Relaxed structures: P63/mmc Ti2AlC(0001) on I4/mmm Th2N2Te(103)

9 cells of Ti2AlC(0001) on 2 of Th2N2Te(103), with [4-510] along [010]; the film is strained by +2.5% and −1.2% in the plane and −0.3% along its normal. The learned potential PET-MAD placed the film on the substrate, for up to three pairs of terminations. DFT then relaxed up to 6 Å on each side of the interface, with the rest of the substrate held and the rest of the film rigid, and the same atoms of each slab alone.

The interface (18 Al, 18 C, 28 N, 14 Te, 28 Th and 36 Ti atoms), relaxed in r2SCAN+rVV10:
142
Lattice="-8.1924 0 0 -2.0481 -8.9757 0 0 0 46.08" pbc="T T F"
N -8.195 -4.99 6.793
N -4.099 -4.99 6.793
Th -8.201 -7.243 7.535
Th -4.105 -7.243 7.535
Th -6.151 -4.236 7.483
Th -2.054 -4.236 7.483
Te -8.188 -1.134 7.544
Te -4.091 -1.134 7.544
N -6.148 -6.393 8.252
N -2.052 -6.393 8.252
N -8.193 -7.728 9.746
N -4.096 -7.728 9.746
Te -8.182 -3.963 10.441
Te -4.086 -3.963 10.441
Th -6.149 -1.02 10.432
Th -2.053 -1.02 10.432
Th -6.15 -6.936 10.555
Th -2.054 -6.936 10.555
N -8.193 -0.153 11.23
N -4.097 -0.153 11.23
N -6.144 -1.546 12.698
N -2.048 -1.546 12.698
Te -8.192 -6.735 13.445
Te -4.096 -6.735 13.445
Th -6.144 -3.78 13.411
Th -2.048 -3.78 13.411
Th -8.192 -0.715 13.479
Th -4.096 -0.715 13.479
N -8.192 -2.948 14.191
N -4.096 -2.948 14.191
N -6.144 -4.35 15.684
N -2.048 -4.35 15.684
Th -6.144 -6.584 16.397
Th -2.048 -6.584 16.397
Te -6.144 -0.564 16.431
Te -2.048 -0.564 16.431
Th -8.192 -3.519 16.465
Th -4.096 -3.519 16.465
N -8.192 -5.752 17.177
N -4.096 -5.752 17.177
N -6.144 -7.154 18.67
N -2.048 -7.154 18.67
Te -6.144 -3.368 19.417
Te -2.048 -3.368 19.417
Th -8.192 -0.412 19.383
Th -4.096 -0.412 19.383
Th -8.192 -6.323 19.451
Th -4.096 -6.323 19.451
N -8.192 -8.556 20.163
N -4.096 -8.556 20.163
N -4.087 -0.97 21.647
N -8.197 -0.965 21.654
Th -8.21 -3.224 22.298
Th -4.084 -3.229 22.308
Te -6.097 -6.158 22.379
Th -6.14 -0.16 22.427
Th -2.056 -0.134 22.448
Te -2.041 -6.232 22.456
N -6.139 -2.396 23.059
N -2.053 -2.374 23.119
N -8.24 -3.871 24.509
N -4.066 -3.926 24.534
Th -8.084 -6.105 25.184
Th -3.979 -6.006 25.316
Th -6.188 -2.991 25.316
Th -2.035 -2.877 25.379
Te -5.984 -8.81 25.465
Te -8.099 -0.117 25.659
N -1.672 -5.69 26.593
N -6.428 -5.106 26.562
Ti -3.892 -8.714 28.035
Ti -9.155 -7.621 28.04
Ti -6.11 -6.652 28.015
Ti -8.414 -4.702 28.044
Ti -5.454 -3.808 28.122
Ti -7.755 -1.748 28.105
Ti -4.779 -0.797 28.063
Ti -3.068 -5.651 28.161
Ti -2.505 -2.726 28.22
C -6.516 -0.385 29.15
C -5.611 -8.387 29.161
C -2.643 -7.379 29.206
C -7.874 -6.367 29.181
C -7.186 -3.389 29.246
C -1.275 -1.373 29.244
C -4.919 -5.404 29.267
C -1.933 -4.367 29.312
C -4.246 -2.395 29.269
Ti -7.352 -8.043 30.304
Ti -0.054 -0.055 30.345
Ti -4.392 -7.072 30.354
Ti -1.406 -6.053 30.402
Ti -6.678 -5.066 30.377
Ti -3.721 -4.059 30.419
Ti -0.718 -3.056 30.407
Ti -5.992 -2.047 30.372
Ti -3.025 -1.042 30.382
Al -3.864 -8.74 32.637
Al -9.098 -7.743 32.637
Al -6.14 -6.746 32.637
Al -3.181 -5.748 32.637
Al -8.415 -4.751 32.637
Al -5.457 -3.754 32.637
Al -2.498 -2.757 32.637
Al -7.733 -1.759 32.637
Al -4.774 -0.762 32.637
Ti -7.352 -8.062 34.882
Ti -4.393 -7.064 34.882
Ti -1.435 -6.067 34.882
Ti -6.669 -5.07 34.882
Ti -3.711 -4.073 34.882
Ti -0.752 -3.075 34.882
Ti -5.986 -2.078 34.882
Ti -3.028 -1.081 34.882
Ti -0.07 -0.083 34.882
C -5.608 -8.391 36.023
C -2.649 -7.394 36.023
C -7.883 -6.396 36.023
C -4.925 -5.399 36.023
C -1.966 -4.402 36.023
C -7.201 -3.404 36.023
C -4.242 -2.407 36.023
C -1.284 -1.41 36.023
C -6.518 -0.412 36.023
Ti -3.862 -8.72 37.18
Ti -9.096 -7.722 37.18
Ti -6.138 -6.725 37.18
Ti -3.18 -5.728 37.18
Ti -8.414 -4.731 37.18
Ti -5.455 -3.733 37.18
Ti -2.497 -2.736 37.18
Ti -7.731 -1.739 37.18
Ti -4.773 -0.741 37.18
Al -7.358 -8.033 39.407
Al -4.399 -7.036 39.407
Al -1.441 -6.038 39.407
Al -6.675 -5.041 39.407
Al -3.716 -4.044 39.407
Al -0.758 -3.047 39.407
Al -5.992 -2.049 39.407
Al -3.034 -1.052 39.407
Al -0.075 -0.055 39.407

The slab of I4/mmm Th2N2Te(103) alone (28 N, 14 Te and 28 Th atoms), relaxed in r2SCAN+rVV10:
70
Lattice="-8.1924 0 0 -2.0481 -8.9757 0 0 0 33.6" pbc="T T F"
N -8.195 -4.99 7.162
N -4.099 -4.99 7.162
Th -8.201 -7.243 7.904
Th -4.105 -7.243 7.904
Th -6.151 -4.236 7.852
Th -2.054 -4.236 7.852
Te -8.188 -1.134 7.913
Te -4.091 -1.134 7.913
N -6.148 -6.393 8.621
N -2.052 -6.393 8.621
N -8.193 -7.728 10.115
N -4.096 -7.728 10.115
Te -8.182 -3.963 10.81
Te -4.086 -3.963 10.81
Th -6.149 -1.02 10.801
Th -2.053 -1.02 10.801
Th -6.15 -6.936 10.924
Th -2.054 -6.936 10.924
N -8.193 -0.153 11.599
N -4.097 -0.153 11.599
N -6.144 -1.546 13.067
N -2.048 -1.546 13.067
Te -8.192 -6.735 13.814
Te -4.096 -6.735 13.814
Th -6.144 -3.78 13.78
Th -2.048 -3.78 13.78
Th -8.192 -0.715 13.848
Th -4.096 -0.715 13.848
N -8.192 -2.948 14.56
N -4.096 -2.948 14.56
N -6.144 -4.35 16.053
N -2.048 -4.35 16.053
Th -6.144 -6.584 16.765
Th -2.048 -6.584 16.765
Th -8.192 -3.519 16.834
Th -4.096 -3.519 16.834
Te -6.144 -0.564 16.8
Te -2.048 -0.564 16.8
N -8.192 -5.752 17.546
N -4.096 -5.752 17.546
N -6.144 -7.154 19.039
N -2.048 -7.154 19.039
Th -8.192 -6.323 19.82
Th -4.096 -6.323 19.82
Te -6.144 -3.368 19.786
Te -2.048 -3.368 19.786
Th -8.192 -0.412 19.752
Th -4.096 -0.412 19.752
N -8.192 -8.556 20.532
N -4.096 -8.556 20.532
N -8.192 -0.996 22.008
N -4.096 -0.996 22.008
Th -8.192 -3.217 22.676
Th -4.096 -3.217 22.676
Te -6.143 -6.171 22.81
Te -2.046 -6.171 22.81
Th -6.144 -0.149 22.821
Th -2.048 -0.149 22.821
N -6.144 -2.417 23.469
N -2.048 -2.417 23.469
N -8.192 -3.768 24.975
N -4.096 -3.768 24.975
Th -8.193 -5.92 25.73
Th -4.097 -5.92 25.73
Th -6.144 -2.906 25.7
Th -2.048 -2.906 25.7
Te -8.192 -0.04 25.709
Te -4.096 -0.04 25.709
N -6.145 -5.136 26.411
N -2.048 -5.136 26.411

The strained slab of P63/mmc Ti2AlC(0001) alone (18 Al, 18 C and 36 Ti atoms), relaxed in r2SCAN+rVV10:
72
Lattice="-8.1924 0 0 -2.0481 -8.9757 0 0 0 25.6" pbc="T T F"
Ti -3.832 -8.665 7.141
Ti -9.066 -7.668 7.141
Ti -6.108 -6.67 7.141
Ti -3.149 -5.673 7.141
Ti -8.383 -4.676 7.141
Ti -5.425 -3.678 7.141
Ti -2.467 -2.681 7.141
Ti -7.701 -1.684 7.141
Ti -4.742 -0.686 7.141
C -5.578 -8.338 8.256
C -2.62 -7.341 8.256
C -7.854 -6.344 8.256
C -4.895 -5.346 8.256
C -1.937 -4.349 8.256
C -7.171 -3.352 8.256
C -4.213 -2.354 8.256
C -1.254 -1.357 8.256
C -6.488 -0.36 8.256
Ti -7.321 -8.01 9.423
Ti -4.362 -7.013 9.423
Ti -1.404 -6.016 9.423
Ti -6.638 -5.018 9.423
Ti -3.68 -4.021 9.423
Ti -0.722 -3.023 9.423
Ti -5.955 -2.026 9.423
Ti -2.997 -1.029 9.423
Ti -0.039 -0.032 9.423
Al -3.841 -8.702 11.683
Al -9.075 -7.705 11.683
Al -6.117 -6.707 11.683
Al -3.159 -5.71 11.683
Al -8.393 -4.713 11.683
Al -5.434 -3.715 11.683
Al -2.476 -2.718 11.683
Al -7.71 -1.721 11.683
Al -4.752 -0.724 11.683
Ti -7.329 -8.023 13.927
Ti -4.371 -7.026 13.927
Ti -1.412 -6.029 13.927
Ti -6.646 -5.031 13.927
Ti -3.688 -4.034 13.927
Ti -0.73 -3.037 13.927
Ti -5.964 -2.039 13.927
Ti -3.005 -1.042 13.927
Ti -0.047 -0.045 13.927
C -5.585 -8.352 15.068
C -2.627 -7.355 15.068
C -7.861 -6.358 15.068
C -4.902 -5.36 15.068
C -1.944 -4.363 15.068
C -7.178 -3.366 15.068
C -4.22 -2.369 15.068
C -1.261 -1.371 15.068
C -6.495 -0.374 15.068
Ti -3.84 -8.681 16.225
Ti -9.074 -7.684 16.225
Ti -6.115 -6.687 16.225
Ti -3.157 -5.689 16.225
Ti -8.391 -4.692 16.225
Ti -5.433 -3.695 16.225
Ti -2.474 -2.697 16.225
Ti -7.708 -1.7 16.225
Ti -4.75 -0.703 16.225
Al -7.335 -7.995 18.452
Al -4.377 -6.997 18.452
Al -1.418 -6 18.452
Al -6.652 -5.003 18.452
Al -3.694 -4.005 18.452
Al -0.736 -3.008 18.452
Al -5.969 -2.011 18.452
Al -3.011 -1.014 18.452
Al -0.053 -0.016 18.452

The interface (18 Al, 18 C, 28 N, 14 Te, 28 Th and 36 Ti atoms), relaxed in r2SCAN+rVV10:
142
Lattice="-8.1924 0 0 -2.0481 -8.9757 0 0 0 46.08" pbc="T T F"
N -8.195 -4.99 6.713
N -4.099 -4.99 6.713
Th -6.151 -4.236 7.404
Th -2.054 -4.236 7.404
Th -8.201 -7.243 7.456
Th -4.105 -7.243 7.456
Te -8.188 -1.134 7.464
Te -4.091 -1.134 7.464
N -6.148 -6.393 8.172
N -2.052 -6.393 8.172
N -8.193 -7.728 9.666
N -4.096 -7.728 9.666
Te -8.182 -3.963 10.361
Te -4.086 -3.963 10.361
Th -6.149 -1.02 10.352
Th -2.053 -1.02 10.352
Th -6.15 -6.936 10.476
Th -2.054 -6.936 10.476
N -8.193 -0.153 11.15
N -4.097 -0.153 11.15
N -6.144 -1.546 12.618
N -2.048 -1.546 12.618
Th -6.144 -3.78 13.331
Th -2.048 -3.78 13.331
Te -8.192 -6.735 13.365
Te -4.096 -6.735 13.365
Th -8.192 -0.715 13.399
Th -4.096 -0.715 13.399
N -8.192 -2.948 14.111
N -4.096 -2.948 14.111
N -6.144 -4.35 15.604
N -2.048 -4.35 15.604
Th -6.144 -6.584 16.317
Th -2.048 -6.584 16.317
Th -8.192 -3.519 16.385
Th -4.096 -3.519 16.385
Te -6.144 -0.564 16.351
Te -2.048 -0.564 16.351
N -8.192 -5.752 17.098
N -4.096 -5.752 17.098
N -6.144 -7.154 18.59
N -2.048 -7.154 18.59
Te -6.144 -3.368 19.337
Te -2.048 -3.368 19.337
Th -8.192 -0.412 19.303
Th -4.096 -0.412 19.303
Th -8.192 -6.323 19.371
Th -4.096 -6.323 19.371
N -8.192 -8.556 20.084
N -4.096 -8.556 20.084
N -8.19 -1.005 21.554
N -4.091 -0.998 21.558
Th -4.098 -3.229 22.24
Te -6.145 -6.168 22.331
Th -8.184 -3.232 22.258
Te -2.044 -6.187 22.355
Th -6.145 -0.164 22.365
Th -2.042 -0.169 22.353
N -6.142 -2.414 23.024
N -2.039 -2.412 23.023
N -4.099 -3.831 24.516
N -8.179 -3.849 24.562
Te -6.115 -8.946 25.191
Th -4.06 -6.03 25.205
Te -8.102 -0.02 25.237
Th -6.131 -2.96 25.305
Th -2.061 -2.921 25.293
Th -8.186 -5.978 25.371
N -6.047 -5.315 26.092
N -2.112 -5.156 26.085
Al -5.902 -5.518 27.992
Al -2.249 -5.149 27.977
Al -6.168 -8.679 28.09
Al -3.46 -7.71 28.214
Al -7.929 -3.442 28.234
Al -4.803 -2.557 28.248
Al -7.111 -0.743 28.16
Al -8.351 -6.984 28.34
Al -1.853 -1.603 28.297
Ti -3.783 -5.949 30.348
Ti -4.457 -8.946 30.424
Ti -9.728 -7.945 30.403
Ti -6.688 -6.942 30.412
Ti -8.972 -4.96 30.379
Ti -6.052 -3.928 30.377
Ti -3.066 -2.959 30.393
Ti -5.36 -0.928 30.4
Ti -8.326 -1.934 30.465
C -2.034 -6.271 31.531
C -7.249 -5.279 31.544
C -4.298 -4.28 31.514
C -7.943 -8.253 31.566
C -4.965 -7.266 31.565
C -1.333 -3.293 31.561
C -6.563 -2.279 31.565
C -3.624 -1.303 31.564
C -0.674 -0.284 31.597
Ti -6.196 -8.596 32.698
Ti -3.238 -7.585 32.7
Ti -8.474 -6.597 32.682
Ti -5.503 -5.596 32.678
Ti -2.558 -4.616 32.671
Ti -7.78 -3.618 32.692
Ti -4.828 -2.622 32.685
Ti -1.883 -1.627 32.71
Ti -7.098 -0.61 32.702
Al -4.442 -8.906 34.966
Al -9.676 -7.909 34.966
Al -6.717 -6.912 34.966
Al -3.759 -5.914 34.966
Al -8.993 -4.917 34.966
Al -6.035 -3.92 34.966
Al -3.076 -2.922 34.966
Al -8.31 -1.925 34.966
Al -5.352 -0.928 34.966
Ti -6.188 -8.586 37.22
Ti -3.229 -7.589 37.22
Ti -8.463 -6.591 37.22
Ti -5.505 -5.594 37.22
Ti -2.546 -4.597 37.22
Ti -7.78 -3.599 37.22
Ti -4.822 -2.602 37.22
Ti -1.864 -1.605 37.22
Ti -7.098 -0.608 37.22
C -7.932 -8.257 38.365
C -4.973 -7.26 38.365
C -2.015 -6.263 38.365
C -7.249 -5.266 38.365
C -4.291 -4.268 38.365
C -1.332 -3.271 38.365
C -6.566 -2.274 38.365
C -3.608 -1.276 38.365
C -0.65 -0.279 38.365
Ti -4.44 -8.925 39.502
Ti -9.674 -7.928 39.502
Ti -6.716 -6.931 39.502
Ti -3.758 -5.934 39.502
Ti -8.992 -4.936 39.502
Ti -6.033 -3.939 39.502
Ti -3.075 -2.942 39.502
Ti -8.309 -1.944 39.502
Ti -5.351 -0.947 39.502

The strained slab of P63/mmc Ti2AlC(0001) alone (18 Al, 18 C and 36 Ti atoms), relaxed in r2SCAN+rVV10:
72
Lattice="-8.1924 0 0 -2.0481 -8.9757 0 0 0 25.6" pbc="T T F"
Al -6.165 -8.652 7.148
Al -3.207 -7.654 7.148
Al -8.441 -6.657 7.148
Al -5.483 -5.66 7.148
Al -2.524 -4.662 7.148
Al -7.758 -3.665 7.148
Al -4.8 -2.668 7.148
Al -1.841 -1.671 7.148
Al -7.076 -0.673 7.148
Ti -4.417 -8.965 9.357
Ti -9.651 -7.968 9.357
Ti -6.693 -6.971 9.357
Ti -3.735 -5.973 9.357
Ti -8.969 -4.976 9.357
Ti -6.01 -3.979 9.357
Ti -3.052 -2.982 9.357
Ti -8.286 -1.984 9.357
Ti -5.328 -0.987 9.357
C -7.907 -8.301 10.516
C -4.948 -7.303 10.516
C -1.99 -6.306 10.516
C -7.224 -5.309 10.516
C -4.266 -4.312 10.516
C -1.307 -3.314 10.516
C -6.541 -2.317 10.516
C -3.583 -1.32 10.516
C -0.624 -0.322 10.516
Ti -6.162 -8.629 11.645
Ti -3.203 -7.632 11.645
Ti -8.437 -6.635 11.645
Ti -5.479 -5.637 11.645
Ti -2.521 -4.64 11.645
Ti -7.755 -3.643 11.645
Ti -4.796 -2.646 11.645
Ti -1.838 -1.648 11.645
Ti -7.072 -0.651 11.645
Al -4.413 -8.94 13.916
Al -9.647 -7.943 13.916
Al -6.689 -6.946 13.916
Al -3.731 -5.949 13.916
Al -8.965 -4.951 13.916
Al -6.006 -3.954 13.916
Al -3.048 -2.957 13.916
Al -8.282 -1.959 13.916
Al -5.324 -0.962 13.916
Ti -6.159 -8.62 16.169
Ti -3.201 -7.623 16.169
Ti -8.435 -6.625 16.169
Ti -5.476 -5.628 16.169
Ti -2.518 -4.631 16.169
Ti -7.752 -3.634 16.169
Ti -4.794 -2.636 16.169
Ti -1.835 -1.639 16.169
Ti -7.069 -0.642 16.169
C -7.903 -8.291 17.315
C -4.945 -7.294 17.315
C -1.987 -6.297 17.315
C -7.221 -5.3 17.315
C -4.262 -4.302 17.315
C -1.304 -3.305 17.315
C -6.538 -2.308 17.315
C -3.58 -1.31 17.315
C -0.621 -0.313 17.315
Ti -4.412 -8.96 18.452
Ti -9.646 -7.962 18.452
Ti -6.688 -6.965 18.452
Ti -3.729 -5.968 18.452
Ti -8.963 -4.97 18.452
Ti -6.005 -3.973 18.452
Ti -3.047 -2.976 18.452
Ti -8.281 -1.978 18.452
Ti -5.322 -0.981 18.452
